Tetragonal Ti4Nb4Se3S from first principles

This crystal was modelled from TiNbSe (P4/nmm; itself a constructed crystal) by replacing 25% of the Se by S in an ordered pattern.

How was it computed?
The geometry is from r2SCAN+D3(BJ) (our DFT code, 500 eV cutoff) under symmetry constraints. Single-point runs followed with vdW-DF-cx (VASP). Values from rVV10 (our DFT code) follow a separate relaxation.

Computing times, on virtual CPUs of a shared AMD EPYC server
Method | k-points | One run
r2SCAN+D3(BJ) (our DFT code) | 6×6×6 | 89 s on 1 CPU
rVV10 (our DFT code) | 6×6×6 | 60 s on 1 CPU
vdW-DF-cx (VASP) | 6×6×6 | not given
r2SCAN+SOC (our DFT code) | 6×6×6 | 1.9 min on 2 CPUs
One run is the wall time to compute the 12-atom cell from scratch, at fixed geometry with those k-points, plus any analysis of its bands, orbitals and charges, which differs between methods.

The formation energy's elemental references include the S8 molecule. The density of states is a broadened average over interpolated bands, and can be 20% or more from the value at the Fermi level itself.

Where are the atoms?
Tetragonal, I4mm (No. 107), with a = 4.724 Å, c = 19.198 Å
Ti 2a (0, 0, 0.8771), 2a (0, 0, 0.3768), 4b (0, 1/2, 0.1199)
S 2a (0, 0, 0.0778)
Se 2a (0, 0, 0.5667), 4b (0, 1/2, 0.4317)
Nb 2a (0, 0, 0.2116), 2a (0, 0, 0.7103), 4b (0, 1/2, 0.2882)

What does the calculation predict?
Formation energy (eV/atom): r2SCAN+D3(BJ) gives −0.922, rVV10 gives −0.764
Volume per atom (Å³): r2SCAN+D3(BJ) gives 17.85, rVV10 gives 18.84
Bulk modulus (GPa): rVV10 gives 68
Density of states within 0.4 eV of E_F (states/eV per atom): r2SCAN+D3(BJ) gives 0.60, rVV10 gives 0.69, vdW-DF-cx gives 0.66
Shear modulus (GPa): rVV10 gives 42

It has no band gap in r2SCAN+D3(BJ), and the states at the Fermi level are mainly Nb d and Ti d.

What is known of its stability?
At 0 K, r2SCAN+D3(BJ) finds no imaginary vibration at the zone centre. Its r2SCAN+D3(BJ) energy of mixing from TiNbSe and TiNbS in the P4/nmm structure is +4 meV/atom.